Relaxed structures from a DFT study of Ta(N(CH3)2) adsorbed on Si-terminated TaSi2(10-12)

They can include metastable forms and reference structures, such as a clean host or a free molecule. Learned potentials proposed many of the starting structures, and made any amorphous part.

A slab (C2H6NSi60Ta28), relaxed in rev-vdW-DF2 with the first 45 atoms held:
97
Lattice="14.3049 0 0 -4.6427 10.6756 0 0 0 25" pbc="T T F"
Si 10.787 1.638 6
Si 6.519 2.264 6.038
Si -0.298 5.197 6
Si 9.74 5.822 6.038
Si 2.923 8.755 6
Si -1.344 9.381 6.038
Si 13.721 0.529 6.488
Si 2.636 4.087 6.488
Si 5.857 7.646 6.488
Ta 8.317 0.564 6.88
Si 4.068 1.101 6.86
Ta 11.538 4.123 6.88
Si 7.289 4.66 6.86
Ta 0.454 7.681 6.88
Si 10.509 8.218 6.86
Ta 0.257 3.004 7.31
Ta 3.478 6.563 7.31
Ta 6.698 10.121 7.31
Ta 1.67 0.107 7.74
Ta 4.891 3.665 7.74
Ta 8.112 7.224 7.74
Si 9.069 3.049 7.759
Si -2.015 6.607 7.759
Si 1.205 10.166 7.759
Si 12.182 1.921 8.132
Si 1.098 5.48 8.132
Si 4.319 9.038 8.132
Si 6.761 2.045 8.581
Si 2.493 2.671 8.62
Si 9.981 5.604 8.581
Si 5.714 6.229 8.62
Si -1.103 9.162 8.581
Si 8.935 9.788 8.62
Si 9.695 0.936 9.069
Si -1.389 4.494 9.069
Si 1.831 8.053 9.069
Si 0.042 1.508 9.442
Si 3.263 5.067 9.442
Si 6.483 8.625 9.442
Ta 4.291 0.971 9.461
Ta 7.512 4.53 9.461
Ta 10.733 8.088 9.461
Ta 10.536 3.411 9.891
Ta -0.548 6.97 9.891
Ta 2.672 10.528 9.891
Ta 11.952 0.486 10.296
Si 5.039 3.439 10.313
Ta 0.859 4.076 10.316
Si 8.27 6.995 10.309
Ta 4.085 7.642 10.319
Si -2.815 10.555 10.311
Si 8.158 2.311 10.695
Si 11.398 5.885 10.718
Si 0.319 9.439 10.705
Si 12.786 3.089 11.18
Si 1.693 6.65 11.181
Si 9.158 9.563 11.235
Si 4.906 10.171 11.169
Si 2.701 2.458 11.264
Si 5.92 6.013 11.259
Si 5.653 1.355 11.715
Si 8.879 4.918 11.713
Si -2.221 8.47 11.724
Si 10.342 1.898 11.948
Ta 0.282 1.406 12.023
Ta 3.507 4.97 12.029
Ta 6.746 8.521 12.015
Si -0.7 5.483 12.216
Si 2.541 9.051 12.247
Ta 3.328 0.228 12.386
Ta 6.542 3.787 12.402
Ta 9.755 7.346 12.393
Ta 11.115 4.421 12.849
Ta 0.038 8.03 12.849
Ta 7.942 0.945 12.885
Si 12.184 0.31 12.951
Si 1.123 3.854 12.951
Si 4.357 7.434 12.954
Si 4.155 2.674 13.246
Si 7.373 6.232 13.237
Si -3.742 9.796 13.232
Si 12.836 2.641 13.61
Si 1.698 6.232 13.591
Si -2.235 6.854 13.628
Si 5.102 9.906 13.589
Si 0.999 10.432 13.627
Si 8.736 3.329 13.71
Ta 10.536 1.692 14.527
N 10.973 1.255 16.415
H 13.071 1.427 16.482
H 8.883 0.975 16.665
C 12.229 1.177 17.141
C 9.819 0.916 17.248
H 12.385 0.156 17.536
H 5.263 10.561 17.639
H 12.232 1.875 17.998
H 9.731 1.612 18.101

A slab (C2H6NSi60Ta28), relaxed in rev-vdW-DF2 with the first 45 atoms held:
97
Lattice="14.3049 0 0 -4.6427 10.6756 0 0 0 25" pbc="T T F"
Si 10.787 1.638 6
Si 6.519 2.264 6.038
Si -0.298 5.197 6
Si 9.74 5.822 6.038
Si 2.923 8.755 6
Si -1.344 9.381 6.038
Si 13.721 0.529 6.488
Si 2.636 4.087 6.488
Si 5.857 7.646 6.488
Ta 8.317 0.564 6.88
Si 4.068 1.101 6.86
Ta 11.538 4.123 6.88
Si 7.289 4.66 6.86
Ta 0.454 7.681 6.88
Si 10.509 8.218 6.86
Ta 0.257 3.004 7.31
Ta 3.478 6.563 7.31
Ta 6.698 10.121 7.31
Ta 1.67 0.107 7.74
Ta 4.891 3.665 7.74
Ta 8.112 7.224 7.74
Si 9.069 3.049 7.759
Si -2.015 6.607 7.759
Si 1.205 10.166 7.759
Si 12.182 1.921 8.132
Si 1.098 5.48 8.132
Si 4.319 9.038 8.132
Si 6.761 2.045 8.581
Si 2.493 2.671 8.62
Si 9.981 5.604 8.581
Si 5.714 6.229 8.62
Si -1.103 9.162 8.581
Si 8.935 9.788 8.62
Si 9.695 0.936 9.069
Si -1.389 4.494 9.069
Si 1.831 8.053 9.069
Si 0.042 1.508 9.442
Si 3.263 5.067 9.442
Si 6.483 8.625 9.442
Ta 4.291 0.971 9.461
Ta 7.512 4.53 9.461
Ta 10.733 8.088 9.461
Ta 10.536 3.411 9.891
Ta -0.548 6.97 9.891
Ta 2.672 10.528 9.891
Ta 11.948 0.525 10.318
Si 5.048 3.438 10.311
Ta 0.868 4.045 10.296
Si 8.26 6.998 10.313
Ta 4.08 7.634 10.316
Si -2.815 10.554 10.309
Si 8.182 2.321 10.705
Si 11.379 5.869 10.695
Si 0.313 9.444 10.718
Si 2.716 2.446 11.235
Si 12.77 3.054 11.169
Si 1.702 6.647 11.179
Si 4.914 10.208 11.18
Si 5.922 6.017 11.264
Si 9.141 9.572 11.259
Si 5.642 1.353 11.724
Si 8.873 4.913 11.715
Si -2.205 8.476 11.713
Si -0.743 5.456 11.948
Ta 0.304 1.404 12.015
Ta 3.503 4.964 12.023
Ta 6.728 8.528 12.03
Si 10.405 1.934 12.247
Si 2.521 9.041 12.216
Ta 3.313 0.229 12.393
Ta 6.549 3.786 12.386
Ta 9.763 7.346 12.402
Ta 7.902 0.912 12.849
Ta 0.031 7.979 12.85
Ta 11.162 4.503 12.884
Si 12.22 0.318 12.954
Si 1.1 3.87 12.951
Si 4.344 7.414 12.95
Si 4.121 2.679 13.232
Si 7.376 6.232 13.246
Si -3.711 9.791 13.238
Si 12.966 2.79 13.59
Si 8.862 3.315 13.627
Si 1.755 6.203 13.608
Si 4.921 9.793 13.591
Si 0.985 10.413 13.628
Si -2.348 6.885 13.71
Ta -0.545 5.252 14.527
N -0.097 4.813 16.411
H 2.002 4.957 16.466
H 12.116 4.559 16.669
C 1.161 4.72 17.131
C -1.252 4.488 17.248
H 1.306 3.698 17.528
H -1.176 3.456 17.639
H 1.178 5.42 17.986
H -1.328 5.185 18.102

A slab (C2H6NSi60Ta28), relaxed in rev-vdW-DF2 with the first 45 atoms held:
97
Lattice="14.3049 0 0 -4.6427 10.6756 0 0 0 25" pbc="T T F"
Si 10.787 1.638 6
Si 6.519 2.264 6.038
Si -0.298 5.197 6
Si 9.74 5.822 6.038
Si 2.923 8.755 6
Si -1.344 9.381 6.038
Si 13.721 0.529 6.488
Si 2.636 4.087 6.488
Si 5.857 7.646 6.488
Ta 8.317 0.564 6.88
Si 4.068 1.101 6.86
Ta 11.538 4.123 6.88
Si 7.289 4.66 6.86
Ta 0.454 7.681 6.88
Si 10.509 8.218 6.86
Ta 0.257 3.004 7.31
Ta 3.478 6.563 7.31
Ta 6.698 10.121 7.31
Ta 1.67 0.107 7.74
Ta 4.891 3.665 7.74
Ta 8.112 7.224 7.74
Si 9.069 3.049 7.759
Si -2.015 6.607 7.759
Si 1.205 10.166 7.759
Si 12.182 1.921 8.132
Si 1.098 5.48 8.132
Si 4.319 9.038 8.132
Si 6.761 2.045 8.581
Si 2.493 2.671 8.62
Si 9.981 5.604 8.581
Si 5.714 6.229 8.62
Si -1.103 9.162 8.581
Si 8.935 9.788 8.62
Si 9.695 0.936 9.069
Si -1.389 4.494 9.069
Si 1.831 8.053 9.069
Si 0.042 1.508 9.442
Si 3.263 5.067 9.442
Si 6.483 8.625 9.442
Ta 4.291 0.971 9.461
Ta 7.512 4.53 9.461
Ta 10.733 8.088 9.461
Ta 10.536 3.411 9.891
Ta -0.548 6.97 9.891
Ta 2.672 10.528 9.891
Ta 11.952 0.486 10.295
Si 5.039 3.439 10.313
Ta 0.859 4.075 10.316
Si 8.27 6.995 10.309
Ta 4.085 7.642 10.318
Si -2.815 10.555 10.311
Si 8.158 2.311 10.695
Si 11.397 5.885 10.717
Si 0.318 9.439 10.705
Si 12.786 3.089 11.18
Si 1.693 6.65 11.181
Si 9.158 9.563 11.235
Si 4.907 10.171 11.168
Si 2.701 2.458 11.264
Si 5.921 6.013 11.259
Si 5.652 1.355 11.715
Si 8.879 4.918 11.713
Si -2.221 8.47 11.724
Si 10.341 1.898 11.948
Ta 0.282 1.406 12.023
Ta 3.508 4.97 12.03
Ta 6.746 8.521 12.015
Si -0.7 5.483 12.216
Si 2.541 9.051 12.246
Ta 3.328 0.228 12.386
Ta 6.543 3.787 12.403
Ta 9.755 7.346 12.393
Ta 11.115 4.421 12.849
Ta 0.038 8.029 12.849
Ta 7.941 0.944 12.884
Si 12.183 0.311 12.95
Si 1.123 3.854 12.951
Si 4.356 7.434 12.954
Si 4.154 2.674 13.246
Si 7.372 6.232 13.238
Si -3.743 9.796 13.233
Si 12.837 2.643 13.61
Si 1.698 6.232 13.591
Si -2.235 6.854 13.628
Si 5.098 9.903 13.588
Si 0.999 10.432 13.627
Si 8.737 3.327 13.711
Ta 10.537 1.688 14.527
N 10.985 1.226 16.405
H 13.088 1.329 16.446
H 8.89 1.005 16.675
C 12.247 1.099 17.113
C 9.83 0.911 17.247
H 12.374 0.069 17.494
H 5.248 10.55 17.625
H 12.284 1.786 17.979
H 9.772 1.6 18.109

A slab (C2H6NSi60Ta28), relaxed in rev-vdW-DF2 with the first 45 atoms held:
97
Lattice="14.3049 0 0 -4.6427 10.6756 0 0 0 25" pbc="T T F"
Si 10.787 1.638 6
Si 6.519 2.264 6.038
Si -0.298 5.197 6
Si 9.74 5.822 6.038
Si 2.923 8.755 6
Si -1.344 9.381 6.038
Si 13.721 0.529 6.488
Si 2.636 4.087 6.488
Si 5.857 7.646 6.488
Ta 8.317 0.564 6.88
Si 4.068 1.101 6.86
Ta 11.538 4.123 6.88
Si 7.289 4.66 6.86
Ta 0.454 7.681 6.88
Si 10.509 8.218 6.86
Ta 0.257 3.004 7.31
Ta 3.478 6.563 7.31
Ta 6.698 10.121 7.31
Ta 1.67 0.107 7.74
Ta 4.891 3.665 7.74
Ta 8.112 7.224 7.74
Si 9.069 3.049 7.759
Si -2.015 6.607 7.759
Si 1.205 10.166 7.759
Si 12.182 1.921 8.132
Si 1.098 5.48 8.132
Si 4.319 9.038 8.132
Si 6.761 2.045 8.581
Si 2.493 2.671 8.62
Si 9.981 5.604 8.581
Si 5.714 6.229 8.62
Si -1.103 9.162 8.581
Si 8.935 9.788 8.62
Si 9.695 0.936 9.069
Si -1.389 4.494 9.069
Si 1.831 8.053 9.069
Si 0.042 1.508 9.442
Si 3.263 5.067 9.442
Si 6.483 8.625 9.442
Ta 4.291 0.971 9.461
Ta 7.512 4.53 9.461
Ta 10.733 8.088 9.461
Ta 10.536 3.411 9.891
Ta -0.548 6.97 9.891
Ta 2.672 10.528 9.891
Ta 11.948 0.525 10.318
Si 5.048 3.438 10.311
Ta 0.868 4.045 10.295
Si 8.26 6.998 10.313
Ta 4.08 7.634 10.316
Si -2.814 10.553 10.309
Si 8.182 2.322 10.705
Si 11.379 5.87 10.695
Si 0.313 9.444 10.717
Si 2.716 2.446 11.235
Si 12.77 3.054 11.168
Si 1.702 6.647 11.18
Si 4.914 10.208 11.181
Si 5.922 6.017 11.264
Si 9.141 9.572 11.259
Si 5.642 1.353 11.724
Si 8.873 4.913 11.715
Si -2.206 8.476 11.714
Si -0.743 5.456 11.948
Ta 0.304 1.404 12.015
Ta 3.503 4.964 12.023
Ta 6.728 8.528 12.03
Si 10.404 1.934 12.246
Si 2.521 9.041 12.216
Ta 3.313 0.229 12.393
Ta 6.548 3.786 12.386
Ta 9.764 7.345 12.403
Ta 7.902 0.912 12.849
Ta 0.031 7.98 12.849
Si 1.1 3.869 12.949
Ta 11.161 4.502 12.884
Si 12.22 0.317 12.954
Si 4.344 7.413 12.95
Si 4.121 2.679 13.233
Si 7.375 6.232 13.246
Si -3.712 9.791 13.238
Si 12.961 2.785 13.588
Si 8.862 3.315 13.627
Si 1.754 6.202 13.609
Si 4.919 9.791 13.591
Si 0.985 10.413 13.628
Si -2.346 6.885 13.711
Ta -0.545 5.247 14.526
N -0.087 4.778 16.4
H 2.017 4.869 16.434
H 12.123 4.567 16.675
C 1.177 4.641 17.104
C -1.241 4.467 17.244
H 1.301 3.609 17.48
H -1.185 3.428 17.619
H 1.221 5.325 17.971
H -1.294 5.153 18.108

A slab (C2H6NSi60Ta28), relaxed in rev-vdW-DF2 with the first 45 atoms held:
97
Lattice="14.3049 0 0 -4.6427 10.6756 0 0 0 25" pbc="T T F"
Si 10.787 1.638 6
Si 6.519 2.264 6.038
Si -0.298 5.197 6
Si 9.74 5.822 6.038
Si 2.923 8.755 6
Si -1.344 9.381 6.038
Si 13.721 0.529 6.488
Si 2.636 4.087 6.488
Si 5.857 7.646 6.488
Ta 8.317 0.564 6.88
Si 4.068 1.101 6.86
Ta 11.538 4.123 6.88
Si 7.289 4.66 6.86
Ta 0.454 7.681 6.88
Si 10.509 8.218 6.86
Ta 0.257 3.004 7.31
Ta 3.478 6.563 7.31
Ta 6.698 10.121 7.31
Ta 1.67 0.107 7.74
Ta 4.891 3.665 7.74
Ta 8.112 7.224 7.74
Si 9.069 3.049 7.759
Si -2.015 6.607 7.759
Si 1.205 10.166 7.759
Si 12.182 1.921 8.132
Si 1.098 5.48 8.132
Si 4.319 9.038 8.132
Si 6.761 2.045 8.581
Si 2.493 2.671 8.62
Si 9.981 5.604 8.581
Si 5.714 6.229 8.62
Si -1.103 9.162 8.581
Si 8.935 9.788 8.62
Si 9.695 0.936 9.069
Si -1.389 4.494 9.069
Si 1.831 8.053 9.069
Si 0.042 1.508 9.442
Si 3.263 5.067 9.442
Si 6.483 8.625 9.442
Ta 4.291 0.971 9.461
Ta 7.512 4.53 9.461
Ta 10.733 8.088 9.461
Ta 10.536 3.411 9.891
Ta -0.548 6.97 9.891
Ta 2.672 10.528 9.891
Ta 11.948 0.525 10.318
Si 5.048 3.438 10.311
Ta 0.868 4.045 10.295
Si 8.26 6.997 10.313
Ta 4.08 7.634 10.316
Si -2.815 10.554 10.309
Si 8.182 2.322 10.705
Si 11.379 5.87 10.695
Si 0.313 9.444 10.717
Si 2.716 2.446 11.235
Si 12.77 3.054 11.168
Si 1.702 6.648 11.181
Si 4.914 10.208 11.181
Si 5.922 6.017 11.264
Si 9.141 9.571 11.258
Si 5.642 1.353 11.724
Si 8.873 4.913 11.715
Si -2.206 8.476 11.713
Si -0.743 5.456 11.948
Ta 0.304 1.403 12.015
Ta 3.502 4.965 12.024
Ta 6.728 8.528 12.029
Si 10.404 1.933 12.246
Si 2.521 9.041 12.216
Ta 3.313 0.229 12.393
Ta 6.548 3.786 12.386
Ta 9.763 7.345 12.403
Ta 7.902 0.912 12.849
Ta 0.031 7.98 12.849
Ta 11.161 4.503 12.884
Si 12.22 0.316 12.954
Si 1.099 3.868 12.95
Si 4.344 7.412 12.951
Si 4.12 2.679 13.233
Si 7.375 6.232 13.246
Si -3.712 9.791 13.238
Si 12.959 2.783 13.587
Si 8.862 3.315 13.627
Si 1.749 6.199 13.611
Si 4.917 9.789 13.591
Si 0.986 10.413 13.628
Si -2.346 6.886 13.711
Ta -0.55 5.243 14.527
N -0.113 4.776 16.407
H 1.99 4.851 16.451
H 12.093 4.587 16.672
C 1.145 4.629 17.116
C -1.274 4.477 17.246
H 1.259 3.595 17.491
H -1.231 3.439 17.622
H 1.19 5.31 17.985
H -1.323 5.165 18.109
